Relaxed structures from a DFT study of interstitial H next to interstitial H in GeO2 (P3121)

They can include metastable forms and reference structures, such as a clean host or a free molecule. Learned potentials proposed many of the starting structures, and made any amorphous part.

A periodic cell (Ge42H2O84, charge +2), relaxed in HSE06:
128
Lattice="-2.533 4.3873 -11.3955 12.6649 -4.3873 0 -10.1319 -8.7745 0" pbc="T T T"
Ge -3.665 2.386 -11.386
O -4.306 -4.826 -10.859
O -6.728 -0.481 -10.881
O -1.767 -0.484 -10.853
O 8.369 -0.463 -10.883
O -9.323 -4.871 -10.8
O 3.402 -0.496 -10.771
O 1.003 -4.817 -10.73
H 2.852 -3.808 -10.431
O 3.694 -3.327 -10.267
O -3.765 -7.451 -10.061
O 1.286 -7.508 -10.078
O -1.197 -3.114 -10.062
O 1.286 1.232 -10.074
O -6.307 -3.079 -10.046
O -3.776 1.298 -10.028
Ge 4.939 -4.524 -9.537
Ge -10.372 -4.41 -9.489
Ge -5.296 -4.39 -9.496
Ge -0.204 -4.42 -9.513
Ge -2.759 -0.009 -9.499
Ge 2.354 0.023 -9.469
Ge 7.386 0.023 -9.535
O -6.327 -5.682 -8.954
O -1.208 -5.733 -9.013
O 3.826 -5.723 -9.011
O -3.796 -1.3 -8.965
O 6.343 -1.278 -9.009
O -1.268 3.075 -8.957
O 1.451 -1.384 -8.948
O -1.775 -8.325 -8.153
O 5.656 -3.81 -8.153
O -9.438 -3.907 -8.094
O -4.314 -3.925 -8.134
O 0.729 -3.929 -8.1
O -1.752 0.438 -8.147
O 3.303 0.477 -8.098
Ge -1.164 -6.791 -7.617
Ge 3.869 -6.772 -7.595
Ge -6.218 -6.744 -7.577
Ge -3.706 -2.387 -7.606
Ge 1.2 -2.364 -7.565
Ge 6.433 -2.328 -7.638
Ge -1.174 1.984 -7.599
O -4.588 -7.005 -7.052
O 0.469 -7.006 -7.062
O 0.467 1.769 -7.064
O 8.014 -2.666 -7.039
O -7.17 -2.585 -7.041
O -2.071 -2.607 -7.044
O 2.861 -2.825 -6.821
H 2.873 -3.793 -6.657
O 2.931 -5.921 -6.376
O -2.054 -6.125 -6.279
O 10.572 -1.788 -6.253
O -4.608 -1.748 -6.258
O 5.467 -1.671 -6.334
O -7.13 -6.13 -6.23
O 0.398 -1.671 -6.224
Ge -8.773 -6.361 -5.713
Ge -3.677 -6.372 -5.708
Ge 6.438 -6.38 -5.694
Ge 1.343 -6.327 -5.723
Ge -1.244 -1.967 -5.653
Ge 8.944 -2.013 -5.702
Ge 3.969 -1.943 -5.559
O -1.815 -9.246 -5.205
O 3.287 -9.204 -5.188
O -4.286 -4.834 -5.173
O 0.756 -4.781 -5.181
O 5.832 -4.834 -5.157
O 3.195 -0.465 -5.188
O -1.832 -0.432 -5.126
O -3.775 -7.464 -4.35
O 1.337 -7.4 -4.361
O -8.882 -7.439 -4.342
O -6.311 -3.079 -4.339
O -1.274 -3.065 -4.309
O 3.883 -3.073 -4.274
O 8.832 -3.068 -4.32
Ge -2.758 -8.769 -3.819
Ge 2.297 -8.751 -3.831
Ge -5.277 -4.38 -3.818
Ge -0.227 -4.357 -3.795
Ge 4.908 -4.394 -3.754
Ge 9.874 -4.336 -3.751
Ge 2.251 0.041 -3.782
O 1.257 -10.027 -3.284
O -6.304 -5.668 -3.266
O -1.215 -5.691 -3.29
O 3.807 -5.649 -3.284
O 6.337 -1.29 -3.268
O 8.864 -5.638 -3.188
O 1.268 -1.282 -3.248
O -6.831 -8.295 -2.466
O -1.736 -8.324 -2.481
O 3.28 -8.298 -2.459
O -4.284 -3.924 -2.457
O 0.784 -3.909 -2.45
O 5.885 -3.934 -2.395
O 10.901 -3.864 -2.427
Ge 1.374 -11.094 -1.909
Ge -6.193 -6.769 -1.926
Ge -1.114 -6.793 -1.945
Ge 3.851 -6.752 -1.944
Ge -3.64 -2.413 -1.906
Ge 1.384 -2.376 -1.89
Ge 6.47 -2.361 -1.894
O 3.021 -11.291 -1.375
O -4.559 -7.028 -1.391
O 0.518 -7.028 -1.389
O 5.51 -6.981 -1.422
O -2.017 -2.642 -1.354
O 3.027 -2.603 -1.367
O 8.109 -2.59 -1.371
O -2.003 -6.178 -0.576
O 0.501 -10.464 -0.54
O 8.109 -6.262 -0.494
O -7.071 -6.146 -0.548
O 3.026 -6.15 -0.538
O 0.503 -1.76 -0.522
O 5.563 -1.777 -0.527
Ge 6.439 -6.324 -0.141
Ge 3.958 -10.781 -0.008
Ge -1.134 -10.733 -0.01
Ge -3.628 -6.44 -0.048
Ge 1.377 -6.392 -0.017
Ge 3.923 -2.007 0.001

A periodic cell (Ge42H2O84), relaxed in HSE06:
128
Lattice="-2.533 4.3873 -11.3955 12.6649 -4.3873 0 -10.1319 -8.7745 0" pbc="T T T"
Ge -6.236 -2.024 -11.379
Ge -3.678 2.384 -11.381
Ge 1.382 2.397 -11.365
O 0.814 -4.832 -10.866
O -6.833 -0.476 -10.861
O -1.767 -0.471 -10.854
O 3.309 -0.46 -10.854
O -4.298 -4.856 -10.844
O -9.357 -4.848 -10.812
O 8.38 -0.469 -10.837
O -3.771 -7.485 -10.05
O -1.239 -3.097 -10.064
O 1.285 -7.47 -10.038
O -6.347 -3.117 -10.026
O 3.818 -3.089 -10.046
O -3.776 1.287 -10.032
O 1.269 1.281 -10.032
Ge -10.366 -4.375 -9.472
Ge -5.299 -4.398 -9.494
Ge -0.201 -4.381 -9.525
Ge 4.833 -4.393 -9.514
Ge -2.755 -0.012 -9.493
Ge 2.3 -0.015 -9.506
Ge 7.386 0.004 -9.485
O -6.32 -5.7 -8.96
O -1.2 -5.708 -9.025
O 3.816 -5.697 -8.986
O 1.281 -1.317 -8.975
O -3.778 -1.305 -8.946
O 6.363 -1.293 -8.943
O -1.265 3.109 -8.931
O 5.811 -3.932 -8.15
O -1.764 -8.288 -8.127
O -9.395 -3.901 -8.105
O -4.313 -3.926 -8.136
O 0.753 -3.924 -8.139
O 3.281 0.443 -8.142
O -1.761 0.463 -8.142
Ge -6.235 -6.798 -7.612
Ge -1.153 -6.738 -7.624
Ge 3.899 -6.748 -7.599
Ge -3.695 -2.396 -7.59
Ge 1.37 -2.39 -7.605
Ge 6.433 -2.406 -7.603
Ge -1.178 2.003 -7.586
O -4.608 -7.049 -7.065
O 8.062 -2.706 -7.072
O 3.002 -2.631 -7.06
O 0.465 -6.989 -7.028
O -7.14 -2.612 -7.041
O -2.062 -2.632 -7.044
O 0.457 1.764 -7.047
O -2.133 -6.007 -6.379
O -7.121 -6.171 -6.252
O 2.996 -6.057 -6.279
O 0.476 -1.755 -6.252
O -4.595 -1.767 -6.237
O 5.537 -1.784 -6.245
O 10.566 -1.781 -6.233
Ge -8.75 -6.404 -5.704
Ge -3.711 -6.359 -5.743
Ge 1.39 -6.356 -5.688
Ge 6.437 -6.381 -5.69
Ge 8.935 -2.078 -5.704
Ge -1.155 -1.994 -5.7
Ge 3.903 -2.012 -5.703
O -1.904 -9.363 -5.182
O 3.348 -9.246 -5.157
O -4.336 -4.839 -5.179
O -1.763 -0.457 -5.162
O 3.302 -0.474 -5.159
O 0.716 -4.859 -5.119
O 5.849 -4.839 -5.145
H -0.678 -7.616 -4.758
H -1.039 -6.972 -4.747
O -3.741 -7.434 -4.371
O -8.844 -7.488 -4.344
O 1.452 -7.422 -4.314
O -6.321 -3.081 -4.329
O 3.808 -3.099 -4.345
O 8.868 -3.135 -4.326
O -1.233 -3.048 -4.316
Ge -2.787 -8.771 -3.803
Ge 2.391 -8.775 -3.785
Ge -5.295 -4.38 -3.799
Ge 4.85 -4.376 -3.794
Ge 9.923 -4.404 -3.789
Ge 2.319 -0.001 -3.8
Ge -0.229 -4.346 -3.748
O 1.322 -10.043 -3.258
O -6.312 -5.681 -3.257
O 3.84 -5.682 -3.255
O 8.909 -5.703 -3.244
O 1.288 -1.283 -3.243
O 6.286 -1.235 -3.2
O -1.32 -5.542 -3.118
O -1.765 -8.287 -2.471
O -6.819 -8.307 -2.448
O 3.373 -8.328 -2.42
O -4.295 -3.928 -2.443
O 0.812 -3.902 -2.427
O 5.83 -3.893 -2.437
O 10.916 -3.907 -2.446
Ge 1.388 -11.144 -1.907
Ge -6.211 -6.774 -1.905
Ge -1.177 -6.759 -1.877
Ge 3.935 -6.768 -1.897
Ge -3.672 -2.404 -1.889
Ge 1.396 -2.362 -1.881
Ge 6.429 -2.361 -1.878
O 3.017 -11.391 -1.353
O -4.577 -7.018 -1.364
O 0.472 -7 -1.376
O 5.571 -6.991 -1.361
O 8.072 -2.602 -1.364
O -2.038 -2.634 -1.344
O 3.032 -2.589 -1.346
O 0.475 -10.52 -0.561
O 3.013 -6.145 -0.557
O -4.577 -10.54 -0.493
O -7.104 -6.16 -0.541
O -2.052 -6.209 -0.478
O 8.101 -6.156 -0.531
O 0.489 -1.752 -0.524
Ge -1.152 -10.772 -0.004
Ge 3.925 -10.77 -0.002
Ge 1.377 -6.386 -0.019
Ge 6.462 -6.378 0.001

A periodic cell (Ge42H2O84, charge +2), relaxed in DD-r2SCAN (33.9% exact exchange):
128
Lattice="-2.4979 4.3265 -11.2657 12.4895 -4.3265 0 -9.9916 -8.653 0" pbc="T T T"
Ge 1.384 2.347 -11.259
Ge -3.602 2.355 -11.249
O -6.644 -0.473 -10.768
O 8.246 -0.453 -10.76
O -9.201 -4.8 -10.682
O -4.254 -4.752 -10.739
O -1.747 -0.472 -10.731
O 3.343 -0.491 -10.652
O 0.982 -4.744 -10.613
H 2.783 -3.741 -10.294
O 3.631 -3.279 -10.141
O 1.263 -7.398 -9.95
O -3.719 -7.34 -9.935
O -1.183 -3.066 -9.933
O -6.228 -3.032 -9.92
O 1.265 1.22 -9.944
O -3.732 1.282 -9.901
Ge 4.855 -4.473 -9.434
Ge -10.241 -4.362 -9.377
Ge -0.211 -4.371 -9.398
Ge -5.238 -4.342 -9.383
Ge -2.733 -0.022 -9.386
Ge 2.309 0.006 -9.353
Ge 7.267 0.012 -9.421
O -1.197 -5.68 -8.911
O 3.759 -5.666 -8.911
O -6.248 -5.633 -8.854
O -3.749 -1.312 -8.865
O 6.241 -1.283 -8.907
O -1.258 3.004 -8.856
O 1.421 -1.389 -8.84
O 5.576 -3.786 -8.056
O -1.757 -8.239 -8.049
O -9.31 -3.88 -7.993
O -4.261 -3.901 -8.03
O 0.72 -3.905 -7.995
O -1.734 0.402 -8.041
O 3.257 0.438 -7.992
Ge -6.12 -6.678 -7.486
Ge -1.137 -6.724 -7.526
Ge 3.823 -6.7 -7.506
Ge -3.643 -2.382 -7.514
Ge 1.195 -2.359 -7.462
Ge 6.35 -2.321 -7.548
Ge -1.148 1.931 -7.507
O -4.501 -6.921 -6.973
O 0.486 -6.921 -6.984
O -7.051 -2.555 -6.965
O -2.02 -2.585 -6.964
O 7.922 -2.638 -6.963
O 0.482 1.733 -6.985
O 2.843 -2.803 -6.742
H 2.877 -3.767 -6.591
O 2.913 -5.849 -6.289
O -2.002 -6.053 -6.194
O 10.446 -1.774 -6.169
O -4.521 -1.735 -6.175
O 5.409 -1.667 -6.246
O -7.01 -6.056 -6.147
O 0.412 -1.663 -6.132
Ge 1.334 -6.234 -5.653
Ge -8.642 -6.268 -5.643
Ge -3.614 -6.281 -5.637
Ge 6.359 -6.287 -5.625
Ge 8.829 -1.983 -5.633
Ge -1.22 -1.937 -5.58
Ge 3.916 -1.913 -5.489
O -1.795 -9.112 -5.147
O 3.235 -9.067 -5.132
O -4.233 -4.76 -5.118
O 5.744 -4.759 -5.101
O 0.739 -4.706 -5.124
O 3.139 -0.454 -5.128
O -1.816 -0.419 -5.068
O -3.73 -7.355 -4.288
O -8.771 -7.328 -4.28
O 1.308 -7.292 -4.299
O -6.232 -3.032 -4.28
O 8.698 -3.02 -4.259
O -1.271 -3.021 -4.245
O 3.819 -3.026 -4.209
Ge -2.732 -8.658 -3.77
Ge 2.25 -8.639 -3.783
Ge -5.218 -4.33 -3.771
Ge -0.238 -4.307 -3.746
Ge 4.825 -4.342 -3.705
Ge 9.721 -4.285 -3.7
Ge 2.2 0.031 -3.732
O -1.203 -5.641 -3.254
O 1.232 -9.914 -3.249
O -6.223 -5.618 -3.233
O 3.748 -5.599 -3.248
O 8.735 -5.589 -3.152
O 1.239 -1.291 -3.209
O 6.241 -1.298 -3.233
O -6.747 -8.207 -2.426
O -1.715 -8.238 -2.44
O 3.227 -8.213 -2.419
O -4.229 -3.9 -2.42
O 0.767 -3.884 -2.409
O 5.801 -3.908 -2.356
O 10.743 -3.836 -2.387
Ge 1.368 -10.964 -1.883
Ge -6.095 -6.702 -1.901
Ge -1.083 -6.726 -1.918
Ge 3.812 -6.686 -1.917
Ge -3.575 -2.409 -1.88
Ge 1.376 -2.37 -1.862
Ge 6.394 -2.353 -1.869
O 3.001 -11.151 -1.361
O -4.473 -6.951 -1.379
O 0.537 -6.943 -1.375
O 5.458 -6.9 -1.412
O 3.007 -2.584 -1.352
O 8.02 -2.566 -1.358
O -1.963 -2.619 -1.34
O -1.951 -6.105 -0.558
O 0.518 -10.325 -0.522
O 8.021 -6.19 -0.478
O -6.949 -6.07 -0.531
O 3.01 -6.077 -0.518
O 5.509 -1.763 -0.51
O 0.52 -1.747 -0.501
Ge 6.365 -6.241 -0.135
Ge -1.106 -10.578 -0.006
Ge 3.917 -10.63 -0.004
Ge -3.565 -6.352 -0.046
Ge 1.373 -6.301 -0.011

A periodic cell (Ge42H2O84), relaxed in DD-r2SCAN (33.9% exact exchange):
128
Lattice="-2.4979 4.3265 -11.2657 12.4895 -4.3265 0 -9.9916 -8.653 0" pbc="T T T"
Ge -6.144 -1.983 -11.251
Ge -3.619 2.367 -11.252
Ge 1.37 2.381 -11.235
O 0.795 -4.745 -10.751
O -9.238 -4.761 -10.696
O -4.252 -4.772 -10.73
O -6.749 -0.453 -10.749
O -1.755 -0.447 -10.739
O 3.254 -0.434 -10.739
O 8.254 -0.445 -10.721
O -3.73 -7.364 -9.93
O 1.255 -7.347 -9.918
O -6.274 -3.058 -9.907
O -1.236 -3.038 -9.946
O 3.753 -3.028 -9.927
O -3.736 1.286 -9.912
O 1.237 1.28 -9.912
Ge -10.242 -4.312 -9.364
Ge -5.246 -4.338 -9.387
Ge -0.217 -4.318 -9.419
Ge 4.746 -4.333 -9.41
Ge -2.736 -0.012 -9.386
Ge 2.247 -0.015 -9.401
Ge 7.267 0.005 -9.377
O -6.248 -5.638 -8.867
O -1.195 -5.645 -8.934
O 3.749 -5.636 -8.897
O -3.74 -1.303 -8.852
O 1.248 -1.316 -8.884
O 6.264 -1.29 -8.848
O -1.262 3.052 -8.837
O 5.716 -3.896 -8.054
O -1.748 -8.187 -8.028
O -9.277 -3.861 -8.005
O -4.265 -3.89 -8.038
O 0.729 -3.886 -8.04
O -1.748 0.44 -8.044
O 3.221 0.418 -8.044
Ge -6.144 -6.72 -7.528
Ge -1.13 -6.655 -7.538
Ge 3.852 -6.666 -7.516
Ge -3.639 -2.378 -7.504
Ge 1.355 -2.37 -7.52
Ge 6.348 -2.39 -7.519
Ge -1.159 1.962 -7.501
O -4.528 -6.951 -6.997
O 7.964 -2.68 -7.002
O -7.024 -2.575 -6.969
O -2.017 -2.595 -6.972
O 2.974 -2.596 -6.988
O 0.465 1.741 -6.976
O 0.473 -6.891 -6.947
O -2.089 -5.916 -6.304
O -7.005 -6.088 -6.175
O 2.975 -5.964 -6.206
O 5.474 -1.762 -6.169
O 10.431 -1.754 -6.157
O -4.514 -1.743 -6.159
O 0.485 -1.725 -6.177
Ge -3.657 -6.252 -5.684
Ge -8.623 -6.301 -5.641
Ge 6.353 -6.277 -5.626
Ge 1.382 -6.247 -5.622
Ge 3.852 -1.97 -5.64
Ge 8.811 -2.041 -5.642
Ge -1.134 -1.948 -5.637
O -1.906 -9.227 -5.139
O 3.295 -9.099 -5.107
O -4.291 -4.751 -5.13
O 0.693 -4.772 -5.067
O 5.758 -4.752 -5.095
O -1.752 -0.43 -5.113
O 3.246 -0.449 -5.109
H -0.663 -7.518 -4.704
H -1.024 -6.885 -4.698
O -8.735 -7.367 -4.289
O -3.7 -7.311 -4.319
O 1.436 -7.294 -4.253
O 8.73 -3.077 -4.269
O -6.248 -3.019 -4.273
O -1.228 -2.983 -4.26
O 3.74 -3.04 -4.289
Ge -2.772 -8.65 -3.766
Ge -5.241 -4.316 -3.757
Ge 4.766 -4.313 -3.752
Ge 2.268 0 -3.759
Ge 2.347 -8.65 -3.742
Ge -0.245 -4.279 -3.703
Ge 9.768 -4.343 -3.746
O 1.294 -9.915 -3.23
O -6.237 -5.617 -3.229
O 3.779 -5.619 -3.227
O 8.775 -5.64 -3.214
O 1.258 -1.281 -3.215
O 6.18 -1.231 -3.168
O -1.317 -5.476 -3.09
O -6.738 -8.208 -2.414
O -1.749 -8.187 -2.448
O 3.323 -8.231 -2.384
O -4.246 -3.891 -2.41
O 0.791 -3.862 -2.39
O 5.739 -3.854 -2.402
O 10.755 -3.867 -2.413
Ge 1.377 -11 -1.888
Ge -6.119 -6.693 -1.885
Ge -1.157 -6.679 -1.859
Ge 3.89 -6.687 -1.876
Ge -3.612 -2.386 -1.867
Ge 1.385 -2.34 -1.859
Ge 6.345 -2.34 -1.855
O -4.497 -6.923 -1.358
O 0.48 -6.903 -1.371
O 5.514 -6.892 -1.353
O 7.977 -2.565 -1.357
O 2.994 -11.231 -1.346
O -1.989 -2.599 -1.336
O 3.01 -2.55 -1.339
O -4.495 -10.39 -0.478
O 0.486 -10.37 -0.55
O -6.987 -6.071 -0.53
O -2.007 -6.124 -0.466
O 2.987 -6.056 -0.546
O 8.009 -6.069 -0.518
O 0.502 -1.724 -0.51
Ge -1.129 -10.608 -0.005
Ge 3.879 -10.604 -0.003
Ge 1.363 -6.282 -0.022
Ge 6.382 -6.273 0

A periodic cell (Ge42H2O84, charge +2), relaxed in r2SCAN:
128
Lattice="-2.4937 4.3191 -11.3492 12.4683 -4.3191 0 -9.9746 -8.6383 0" pbc="T T T"
Ge -3.595 2.361 -11.335
Ge 1.383 2.355 -11.343
O -6.625 -0.43 -10.861
O 8.228 -0.41 -10.864
O -9.186 -4.744 -10.792
O -4.246 -4.707 -10.842
O -1.739 -0.423 -10.832
O 3.335 -0.429 -10.762
O 0.984 -4.694 -10.712
H 2.753 -3.713 -10.354
O 3.604 -3.24 -10.181
O 1.222 -7.363 -9.995
O -3.755 -7.311 -9.982
O -6.253 -3.011 -9.971
O -1.227 -3.041 -9.983
O 1.219 1.247 -9.987
O -3.763 1.302 -9.953
Ge 4.843 -4.468 -9.496
Ge -0.228 -4.363 -9.47
Ge -5.239 -4.339 -9.453
Ge -2.739 -0.018 -9.454
Ge 7.239 0.008 -9.49
Ge -10.232 -4.352 -9.448
Ge 2.288 0.012 -9.424
O -1.236 -5.689 -8.999
O 3.719 -5.675 -8.996
O 1.378 -1.412 -8.951
O -3.779 -1.327 -8.956
O 6.191 -1.308 -8.995
O -6.274 -5.648 -8.943
O -1.288 2.98 -8.948
O -1.758 -8.268 -8.086
O -4.253 -3.936 -8.066
O 5.569 -3.828 -8.069
O -1.733 0.365 -8.074
O -9.288 -3.917 -8.031
O 0.714 -3.938 -8.034
O 3.247 0.391 -8.027
Ge -1.134 -6.724 -7.581
Ge 3.824 -6.7 -7.56
Ge -3.632 -2.387 -7.573
Ge 6.354 -2.33 -7.6
Ge -1.138 1.922 -7.562
Ge -6.105 -6.681 -7.541
Ge 1.193 -2.361 -7.525
O -4.458 -6.935 -7.05
O 0.517 -6.934 -7.06
O 0.52 1.709 -7.062
O 7.957 -2.654 -7.041
O -7 -2.576 -7.043
O -1.98 -2.6 -7.043
O 2.877 -2.806 -6.828
H 2.901 -3.779 -6.655
O 2.937 -5.815 -6.316
O 5.453 -1.64 -6.258
O 0.498 -10.377 -6.189
O -6.96 -6.026 -6.167
O -1.965 -6.023 -6.215
O -4.475 -1.711 -6.197
O 0.447 -1.633 -6.162
Ge -8.619 -6.25 -5.684
Ge -3.605 -6.265 -5.678
Ge 6.356 -6.268 -5.667
Ge 1.33 -6.22 -5.693
Ge 8.827 -1.966 -5.674
Ge -1.212 -1.922 -5.628
Ge 3.927 -1.903 -5.526
O -1.786 -9.053 -5.206
O 3.234 -9.012 -5.191
O -4.225 -4.714 -5.178
O 0.734 -4.662 -5.181
O 5.734 -4.712 -5.163
O 3.151 -0.413 -5.184
O -1.807 -0.373 -5.136
O -8.788 -7.3 -4.29
O -3.763 -7.327 -4.295
O 1.263 -7.268 -4.305
O -6.258 -3.008 -4.289
O -1.305 -2.993 -4.256
O 8.653 -2.993 -4.269
O 3.77 -3.011 -4.218
Ge -2.736 -8.643 -3.796
Ge 2.234 -8.63 -3.811
Ge -5.22 -4.324 -3.798
Ge -0.252 -4.298 -3.773
Ge 2.194 0.029 -3.758
Ge 4.806 -4.34 -3.733
Ge 9.698 -4.279 -3.733
O 1.194 -9.925 -3.296
O -6.251 -5.629 -3.28
O -1.247 -5.645 -3.302
O 3.706 -5.615 -3.298
O 1.206 -1.312 -3.262
O 6.197 -1.316 -3.279
O 8.684 -5.6 -3.213
O -1.712 -8.262 -2.432
O -6.732 -8.236 -2.414
O 3.218 -8.244 -2.411
O -4.226 -3.933 -2.41
O 0.762 -3.918 -2.402
O 5.79 -3.942 -2.35
O 10.73 -3.878 -2.381
Ge 1.372 -10.962 -1.896
Ge -6.078 -6.699 -1.913
Ge -1.08 -6.718 -1.932
Ge 3.806 -6.688 -1.929
Ge -3.569 -2.408 -1.9
Ge 1.377 -2.374 -1.877
Ge 6.387 -2.359 -1.882
O 3.034 -11.163 -1.397
O -4.428 -6.957 -1.412
O 0.569 -6.945 -1.41
O 5.478 -6.918 -1.442
O -1.932 -2.633 -1.374
O 3.033 -2.605 -1.384
O 8.04 -2.588 -1.39
O -4.442 -10.377 -0.489
O 0.552 -10.293 -0.502
O -1.913 -6.069 -0.535
O 8.034 -6.141 -0.469
O -6.902 -6.04 -0.509
O 3.038 -6.048 -0.498
O 0.549 -1.716 -0.486
Ge 6.354 -6.208 -0.141
Ge -1.1 -10.557 -0.004
Ge 3.916 -10.606 -0.004
Ge -3.552 -6.333 -0.041
Ge 1.372 -6.278 -0.01

A periodic cell (Ge42H2O84), relaxed in r2SCAN:
128
Lattice="-2.4937 4.3191 -11.3492 12.4683 -4.3191 0 -9.9746 -8.6383 0" pbc="T T T"
Ge -6.129 -1.973 -11.335
Ge 3.884 -1.934 -11.346
Ge -3.606 2.373 -11.337
Ge 1.374 2.386 -11.321
O 0.794 -4.696 -10.852
O -6.736 -0.412 -10.852
O -9.219 -4.71 -10.804
O -4.243 -4.724 -10.835
O -1.754 -0.406 -10.844
O 3.25 -0.392 -10.841
O 8.244 -0.401 -10.824
O -3.759 -7.334 -9.976
O 1.218 -7.315 -9.967
O -6.299 -3.035 -9.957
O -1.275 -3.015 -9.996
O 3.711 -3.003 -9.974
O -3.767 1.304 -9.963
O 1.197 1.297 -9.965
Ge -5.247 -4.333 -9.458
Ge -0.229 -4.311 -9.489
Ge 4.727 -4.327 -9.48
Ge -2.744 -0.012 -9.457
Ge 2.23 -0.015 -9.471
Ge -10.232 -4.306 -9.437
Ge 7.247 0.004 -9.445
O -1.224 -5.659 -9.023
O -6.275 -5.648 -8.957
O 3.706 -5.648 -8.986
O 1.206 -1.333 -8.974
O -3.775 -1.319 -8.942
O 6.218 -1.309 -8.938
O -1.295 3.027 -8.931
O -1.741 -8.215 -8.062
O -4.255 -3.926 -8.075
O 0.724 -3.919 -8.074
O 5.705 -3.935 -8.089
O -1.744 0.398 -8.082
O 3.211 0.376 -8.078
O -9.258 -3.898 -8.043
Ge -6.132 -6.718 -7.583
Ge -1.122 -6.652 -7.591
Ge 3.852 -6.666 -7.572
Ge -3.63 -2.382 -7.561
Ge 1.354 -2.373 -7.576
Ge 6.34 -2.398 -7.575
Ge -1.153 1.951 -7.559
O -4.49 -6.967 -7.07
O 7.983 -2.707 -7.078
O -1.978 -2.607 -7.053
O 2.999 -2.615 -7.063
O 0.498 1.715 -7.055
O 0.505 -6.91 -7.011
O -6.975 -2.596 -7.046
O -2.061 -5.87 -6.338
O 0.469 -10.365 -6.183
O -6.959 -6.054 -6.197
O 3.007 -5.933 -6.228
O -4.471 -1.719 -6.18
O 0.517 -1.696 -6.198
O 5.495 -1.742 -6.193
Ge -8.605 -6.281 -5.685
Ge 6.347 -6.259 -5.668
Ge -3.651 -6.232 -5.727
Ge 1.389 -6.228 -5.658
Ge 3.847 -1.961 -5.682
Ge 8.799 -2.034 -5.688
Ge -1.129 -1.933 -5.681
O -1.926 -9.181 -5.223
O 3.284 -9.041 -5.174
O -4.285 -4.701 -5.192
O 5.75 -4.703 -5.158
O -1.753 -0.386 -5.175
O 3.242 -0.407 -5.17
O 0.689 -4.721 -5.134
H -0.662 -7.507 -4.74
H -1.024 -6.868 -4.733
O -8.757 -7.332 -4.298
O -3.729 -7.276 -4.324
O -6.274 -2.994 -4.28
O -1.264 -2.955 -4.269
O 3.697 -3.017 -4.296
O 8.682 -3.045 -4.272
O 1.421 -7.245 -4.239
Ge -2.779 -8.639 -3.8
Ge 2.34 -8.634 -3.766
Ge -5.242 -4.308 -3.783
Ge 4.751 -4.305 -3.779
Ge 9.74 -4.334 -3.771
Ge 2.254 0.002 -3.787
Ge -0.253 -4.267 -3.732
O 1.258 -9.913 -3.277
O -6.263 -5.627 -3.278
O 3.741 -5.628 -3.272
O 8.719 -5.646 -3.26
O 1.219 -1.296 -3.264
O 6.133 -1.25 -3.217
O -1.359 -5.469 -3.128
O -1.736 -8.216 -2.456
O 3.329 -8.26 -2.377
O -6.728 -8.233 -2.407
O -4.239 -3.924 -2.402
O 0.797 -3.896 -2.389
O 5.736 -3.891 -2.396
O 10.74 -3.902 -2.405
Ge 1.38 -10.989 -1.901
Ge -6.105 -6.689 -1.899
Ge -1.151 -6.676 -1.877
Ge 3.892 -6.684 -1.888
Ge -3.602 -2.388 -1.88
Ge 1.391 -2.343 -1.875
Ge 6.343 -2.345 -1.87
O 3.025 -11.234 -1.381
O -4.455 -6.934 -1.392
O 0.512 -6.913 -1.407
O 5.543 -6.901 -1.385
O -1.95 -2.612 -1.373
O 3.043 -2.566 -1.376
O 8.001 -2.583 -1.391
O -4.45 -10.351 -0.46
O 0.522 -10.33 -0.528
O -6.939 -6.037 -0.509
O 3.016 -6.025 -0.525
O 8.033 -6.036 -0.494
O 0.538 -1.699 -0.492
O -1.97 -6.1 -0.447
Ge -1.12 -10.584 -0.004
Ge 3.877 -10.577 -0.002
Ge 1.364 -6.264 -0.023
